Relaxed structures: Pm-3n Nb3Sn(110) on F-43m BeSe(110)

1 cell of Nb3Sn(110) on 2 of BeSe(110), with [001] along [001]; the film is strained by −2.6% and −2.6% in the plane and +2.6% along its normal. The learned potential PET-MAD placed the film on the substrate, for up to three pairs of terminations. DFT then relaxed up to 6 Å on each side of the interface, with the rest of the substrate held and the rest of the film rigid, and the same atoms of each slab alone.

The interface (20 Be, 24 Nb, 20 Se and 8 Sn atoms), relaxed in r2SCAN+rVV10:
72
Lattice="0 5.1555 0 -7.291 0 0 0 0 46.08" pbc="T T F"
Se -7.289 1.208 6.96
Se -3.643 1.208 6.96
Be -5.466 2.209 7.508
Be -1.821 2.209 7.508
Be -7.288 0.011 8.838
Be -3.643 0.011 8.838
Se -5.467 3.871 8.9
Se -1.821 3.871 8.9
Se -7.29 1.28 10.707
Se -3.645 1.28 10.707
Be -5.467 2.573 10.729
Be -1.821 2.573 10.729
Be -3.646 0 12.529
Be 0 0 12.529
Se -5.468 3.867 12.529
Se -1.823 3.867 12.529
Se -3.646 1.289 14.352
Se 0 1.289 14.352
Be -5.468 2.578 14.352
Be -1.823 2.578 14.352
Be -3.646 0 16.174
Be 0 0 16.174
Se -5.468 3.867 16.174
Se -1.823 3.867 16.174
Se -3.646 1.289 17.997
Se 0 1.289 17.997
Be -5.468 2.578 17.997
Be -1.823 2.578 17.997
Be -0.004 0.038 19.845
Se -5.49 3.88 19.845
Se -1.806 3.876 19.771
Be -3.65 5.119 19.788
Se -3.683 1.315 21.538
Be -5.536 2.453 21.516
Be -1.811 2.506 21.494
Se -0.003 1.221 21.735
Se -2.196 3.92 23.186
Be -3.465 0.499 23.545
Se -5.446 2.931 24.16
Be -1.399 0.313 24.501
Nb -5.969 0.331 24.841
Nb -0.714 2.819 24.96
Nb -3.38 4.067 25.655
Nb -3.31 1.442 25.921
Nb -0.546 0.218 26.735
Nb -6.082 2.788 26.799
Sn -1.535 2.819 27.74
Sn -5.145 0.195 27.75
Nb -2.417 0.243 28.748
Nb -4.269 2.781 28.766
Nb -6.976 1.496 29.635
Nb -6.98 4.062 29.642
Nb -4.261 0.191 30.575
Nb -2.411 2.77 30.574
Sn -1.515 0.192 31.569
Sn -5.161 2.77 31.567
Nb -6.057 0.192 32.56
Nb -0.617 2.77 32.563
Nb -3.34 1.483 33.487
Nb -3.339 4.061 33.486
Nb -0.629 0.193 34.428
Nb -6.049 2.772 34.427
Sn -5.169 0.194 35.375
Sn -1.51 2.771 35.376
Nb -2.48 0.194 36.398
Nb -4.2 2.772 36.401
Nb -6.987 1.484 37.281
Nb -6.982 4.062 37.281
Nb -4.357 0.197 38.244
Nb -2.321 2.771 38.246
Sn -1.525 0.193 39.204
Sn -5.157 2.774 39.204

The strained slab of Pm-3n Nb3Sn(110) alone (24 Nb and 8 Sn atoms), relaxed in r2SCAN+rVV10:
32
Lattice="0 5.1555 0 -7.291 0 0 0 0 28" pbc="T T F"
Nb -5.859 0.188 6.905
Nb -0.797 2.771 6.905
Nb -3.325 1.479 7.807
Nb -3.332 4.053 7.818
Nb -0.602 0.19 8.407
Nb -6.056 2.767 8.406
Sn -5.187 0.191 9.664
Sn -1.47 2.767 9.665
Nb -2.426 0.19 10.623
Nb -4.231 2.768 10.623
Nb -6.974 1.478 11.547
Nb -6.974 4.056 11.548
Nb -2.402 2.768 12.45
Nb -4.252 0.188 12.451
Sn -1.506 0.19 13.445
Sn -5.153 2.767 13.443
Nb -6.048 0.189 14.436
Nb -0.608 2.768 14.438
Nb -3.331 1.48 15.363
Nb -3.331 4.058 15.362
Nb -0.62 0.19 16.304
Nb -6.041 2.769 16.303
Sn -5.16 0.191 17.251
Sn -1.501 2.768 17.252
Nb -2.471 0.191 18.274
Nb -4.192 2.769 18.277
Nb -6.978 1.482 19.157
Nb -6.974 4.059 19.157
Nb -4.348 0.194 20.12
Nb -2.312 2.769 20.122
Sn -1.517 0.191 21.08
Sn -5.149 2.771 21.08
